Relaxed crystal structures

Er2CuGe6 (Amm2), relaxed in r2SCAN:
{"group": "Amm2", "cell": {"a": 4.056, "b": 3.985, "c": 21.166}, "sites": [["Er", "2a", 0, 0, 0], ["Er", "2a", 0, 0, 0.3351], ["Cu", "2b", 0.5, 0, 0.5557], ["Ge", "2a", 0, 0, 0.6158], ["Ge", "2a", 0, 0, 0.7321], ["Ge", "2b", 0.5, 0, 0.1165], ["Ge", "2b", 0.5, 0, 0.2332], ["Ge", "2b", 0.5, 0, 0.4473], ["Ge", "2b", 0.5, 0, 0.8752]]}

DyCu2Ge2 (I4/mmm), relaxed in r2SCAN:
{"group": "I4/mmm", "cell": {"a": 4.023, "c": 10.241}, "sites": [["Dy", "2a", 0, 0, 0], ["Cu", "4d", 0, 0.5, 0.25], ["Ge", "4e", 0, 0, 0.3807]]}

ZrCuGe (Pnma), relaxed in PBEsol:
{"group": "Pnma", "cell": {"a": 6.5, "b": 3.979, "c": 7.31}, "sites": [["Zr", "4c", 0.0082, 0.25, 0.1974], ["Cu", "4c", 0.1745, 0.25, 0.5785], ["Ge", "4c", 0.279, 0.25, 0.9013]]}

DyCu2Ge2 (I4/mmm), relaxed in PBEsol:
{"group": "I4/mmm", "cell": {"a": 3.994, "c": 10.173}, "sites": [["Dy", "2a", 0, 0, 0], ["Cu", "4d", 0, 0.5, 0.25], ["Ge", "4e", 0, 0, 0.3804]]}

Ce3Cu4Ge4 (Immm), relaxed in r2SCAN:
{"group": "Immm", "cell": {"a": 4.357, "b": 6.686, "c": 14.253}, "sites": [["Ce", "2a", 0, 0, 0], ["Ce", "4j", 0.5, 0, 0.3651], ["Cu", "8l", 0, 0.3155, 0.3354], ["Ge", "4h", 0, 0.1869, 0.5], ["Ge", "4i", 0, 0, 0.2162]]}

La3Cu4Ge4 (Immm), no spin, relaxed in r2SCAN:
{"group": "Immm", "cell": {"a": 4.413, "b": 6.794, "c": 14.539}, "sites": [["La", "2a", 0, 0, 0], ["La", "4j", 0.5, 0, 0.3633], ["Cu", "8l", 0, 0.3191, 0.3382], ["Ge", "4h", 0, 0.1839, 0.5], ["Ge", "4i", 0, 0, 0.2157]]}

La2CuGe6 (Amm2), relaxed in r2SCAN:
{"group": "Amm2", "cell": {"a": 4.239, "b": 4.113, "c": 22.178}, "sites": [["La", "2a", 0, 0, 0], ["La", "2a", 0, 0, 0.3303], ["Cu", "2b", 0.5, 0, 0.5568], ["Ge", "2a", 0, 0, 0.6127], ["Ge", "2a", 0, 0, 0.7233], ["Ge", "2b", 0.5, 0, 0.1134], ["Ge", "2b", 0.5, 0, 0.2244], ["Ge", "2b", 0.5, 0, 0.4483], ["Ge", "2b", 0.5, 0, 0.8818]]}
